Relaxed point defects in GeTh3O8 (I-42m)

Each is one defect in a periodic cell, named by the atoms that it adds and removes. Nearby atoms may have rearranged, and its site needn't be the most stable one. Unless it was free, the lattice is the bulk crystal's, which may come from another functional.

N in place of one O atom (Ge5NO39Th15, charge +1), loosely relaxed in r2SCAN:
60
Lattice="8.2174 2.7391 -5.6708 -2.7391 8.2174 -5.6708 8.2174 2.7391 5.6708" pbc="T T T"
Th 5.447 8.18 -8.482
Th 8.133 10.866 -8.353
O 6.592 6.561 -7.388
O 4.469 9.923 -7.436
O 3.846 7.202 -6.67
O 1.73 9.382 -6.694
O 7.179 9.315 -6.635
Ge 2.743 8.259 -5.693
Ge 13.663 13.654 -5.662
Th 5.548 5.491 -5.644
Ge 8.239 8.233 -5.636
Th 10.985 10.924 -5.647
O -0.282 9.001 -4.818
O 3.869 3.824 -4.708
O 12.598 12.56 -4.669
N 9.255 3.844 -4.598
O 7.232 7.142 -4.613
O 1.761 7.187 -4.614
O 9.318 9.254 -4.605
O 3.67 9.401 -4.621
O 6.639 4.385 -3.945
O 1.101 4.485 -3.923
O 4.515 6.572 -3.915
O 12.028 9.841 -3.916
O 6.539 9.914 -3.901
O 9.905 12.015 -3.931
O 10.115 6.399 -3.786
O -1.057 6.479 -3.821
Th 5.512 2.744 -2.857
Th 2.791 5.561 -2.901
Th 8.271 5.474 -2.796
Th 5.542 8.224 -2.781
Th 10.951 8.222 -2.776
Th 8.218 11.004 -2.829
O 1.664 1.736 -1.787
O 3.816 3.852 -1.846
O 12.71 7.22 -1.778
O 3.779 9.244 -1.768
O 1.686 7.151 -1.717
O 7.223 7.192 -1.728
O 9.305 9.362 -1.712
O 9.301 3.83 -1.63
O 12.017 4.477 -1.127
O 1.094 4.437 -0.985
O 6.571 4.418 -1.012
O 15.277 6.44 -1.042
O 4.45 6.556 -0.991
O 9.917 6.62 -0.983
O 6.512 9.853 -1.013
Th 2.726 2.873 -0.112
Th 8.179 2.76 0.035
Ge 5.505 5.468 0.013
Ge 10.976 5.509 -0.018
Th 8.232 8.297 0.022
O 4.468 4.338 0.993
O 9.923 4.454 1.018
O 6.575 6.531 1.03
O 7.177 3.813 1.822
Th 8.248 5.56 2.785
Th 5.558 2.788 2.928

N in place of one O atom (Ge5NO39Th15, charge +3), relaxed in r2SCAN:
60
Lattice="8.2174 2.7391 -5.6708 -2.7391 8.2174 -5.6708 8.2174 2.7391 5.6708" pbc="T T T"
Th 5.471 8.165 -8.485
Th 8.153 10.865 -8.281
O 6.591 6.545 -7.382
O 4.39 9.834 -7.424
O 3.759 7.121 -6.692
O 1.658 9.331 -6.717
O 7.194 9.263 -6.648
Th 5.557 5.433 -5.68
Ge 2.688 8.215 -5.717
Ge 8.229 8.152 -5.662
Th 10.919 10.797 -5.615
Th 5.377 10.896 -5.625
O 1.643 7.181 -4.655
O 12.543 12.514 -4.674
O 7.213 7.107 -4.598
O 9.338 9.151 -4.624
O 3.64 9.305 -4.603
N 10.234 4.785 -3.998
O 4.477 6.544 -3.997
O 9.87 11.952 -3.951
O 6.692 4.364 -3.949
O 1.031 4.456 -3.936
O -1.144 6.645 -3.89
O 12.007 9.813 -3.877
O 6.513 9.859 -3.921
O 10.08 6.224 -3.834
Th 5.547 2.678 -2.973
Th 2.753 5.526 -3.003
Th 5.519 8.156 -2.887
Th 8.175 10.972 -2.846
Th 10.91 8.245 -2.733
Th 8.143 5.453 -2.605
O 3.938 3.91 -1.984
O 1.66 1.698 -1.755
O 1.758 7.163 -1.784
O 12.65 7.177 -1.82
O 9.158 3.688 -1.67
O 7.139 7.203 -1.697
O 9.239 9.313 -1.723
O 3.924 9.426 -1.629
O 15.281 6.528 -1.085
O 6.538 9.879 -1.058
O 1.119 4.42 -1.031
O 11.97 4.361 -1.048
O 6.584 4.464 -0.991
O 9.861 6.531 -1.007
O 4.437 6.589 -1.018
Ge 4.974 10.471 -0.5
Th 2.892 2.936 -0.318
Ge 5.496 5.527 0.001
Ge 10.94 5.45 -0.008
Th 8.166 8.306 0.052
O 4.445 4.383 0.943
O 12.064 6.529 0.922
O 9.864 4.413 1.027
O 6.542 6.573 1.049
O 3.446 1.773 1.751
O 7.099 3.775 1.788
Th 5.389 2.778 2.763
Th 8.215 5.486 2.786

N in place of one O atom (Ge5NO39Th15, atomic moments summing to 0.7 μB), relaxed in r2SCAN:
60
Lattice="8.2174 2.7391 -5.6708 -2.7391 8.2174 -5.6708 8.2174 2.7391 5.6708" pbc="T T T"
Th 5.493 8.213 -8.509
Th 8.258 10.957 -8.523
O 6.54 6.516 -7.438
O 4.431 9.892 -7.441
O 3.811 7.146 -6.684
O 1.686 9.292 -6.684
O 7.156 9.278 -6.683
Th 5.483 5.465 -5.674
Ge 2.751 8.223 -5.676
Ge 8.229 8.217 -5.674
Th 10.955 10.945 -5.668
Th 5.491 10.958 -5.69
O 3.812 3.802 -4.667
N 9.286 3.799 -4.696
O 7.164 7.144 -4.665
O 1.684 7.156 -4.662
O 3.831 9.288 -4.68
O 9.288 9.289 -4.661
O 12.605 12.6 -4.682
O 1.058 4.42 -3.908
O 6.531 4.42 -3.91
O -1.047 6.529 -3.911
O 4.43 6.529 -3.92
O 9.925 6.555 -3.907
O 6.543 9.905 -3.928
O 12.023 9.899 -3.911
O 9.895 12.003 -3.904
Th 8.222 5.507 -2.855
Th 5.493 2.728 -2.846
Th 2.752 5.475 -2.844
Th 5.478 8.225 -2.846
Th 10.961 8.232 -2.826
Th 8.21 10.955 -2.829
O 3.792 3.774 -1.777
O 9.256 3.768 -1.838
O 1.691 7.14 -1.757
O 7.152 7.157 -1.759
O 12.626 7.159 -1.756
O 3.767 9.245 -1.783
O 9.261 9.274 -1.757
O 1.649 1.643 -1.687
O 15.308 6.498 -1.056
O 6.498 9.823 -1.061
O 1.08 4.412 -1.013
O 6.548 4.402 -1.013
O 12.018 4.4 -1.01
O 4.413 6.535 -1.013
O 9.88 6.539 -1.004
Ge 5.443 10.913 -0.053
Th 2.776 2.767 0.013
Ge 5.493 5.481 -0.007
Ge 10.961 5.478 -0.004
Th 8.209 8.211 -0.001
O 4.426 4.415 1.006
O 9.895 4.412 1.009
O 6.559 6.546 1.005
O 7.183 3.8 1.746
O 3.826 1.694 1.757
Th 5.497 2.755 2.837
Th 8.23 5.472 2.841

N in place of one O atom (Ge5NO39Th15, charge +2, atomic moments summing to 0.7 μB), loosely relaxed in r2SCAN:
60
Lattice="8.2174 2.7391 -5.6708 -2.7391 8.2174 -5.6708 8.2174 2.7391 5.6708" pbc="T T T"
Th 5.466 8.171 -8.456
Th 8.253 10.803 -8.294
O 6.623 6.561 -7.375
O 4.453 9.886 -7.395
O 3.828 7.188 -6.646
O 7.247 9.316 -6.635
O 1.701 9.395 -6.623
Th 5.545 5.487 -5.658
Ge 2.753 8.267 -5.665
Ge 8.279 8.214 -5.621
Th 11.023 10.892 -5.617
N 9.14 3.864 -4.771
O 3.871 3.815 -4.72
O 7.255 7.133 -4.608
O 1.726 7.255 -4.559
O 9.349 9.235 -4.582
O 3.697 9.4 -4.596
O 12.589 12.545 -4.646
O 6.621 4.402 -3.93
O 1.106 4.497 -3.919
O 4.514 6.588 -3.944
O 12.058 9.823 -3.891
O 6.559 9.919 -3.917
O 9.921 12.001 -3.914
O 10.138 6.371 -3.809
O -1.073 6.526 -3.817
Th 5.547 2.725 -2.863
Th 2.832 5.54 -2.929
Th 8.258 5.526 -2.791
Th 5.532 8.242 -2.808
Th 10.942 8.221 -2.762
Th 8.226 11 -2.823
O 3.878 3.867 -1.853
O 1.697 1.755 -1.765
O 9.273 3.741 -1.818
O 12.708 7.205 -1.792
O 1.769 7.096 -1.678
O 7.215 7.216 -1.724
O 3.818 9.29 -1.717
O 9.305 9.368 -1.686
O 12.007 4.44 -1.138
O 15.257 6.449 -1.074
O 1.142 4.429 -0.975
O 6.633 4.446 -1.006
O 4.489 6.564 -0.995
O 9.907 6.597 -0.999
O 6.513 9.837 -1.046
Th 2.814 2.936 -0.126
Ge 5.345 10.818 -0.097
Th 8.208 2.772 0.022
Ge 5.55 5.489 0.009
Ge 10.987 5.503 -0.037
Th 8.225 8.303 0.035
O 2.231 0.8 0.886
O 4.505 4.343 0.969
O 9.919 4.437 0.969
O 6.602 6.55 1.042
O 7.196 3.813 1.815
Th 8.268 5.553 2.789
Th 5.562 2.784 2.896
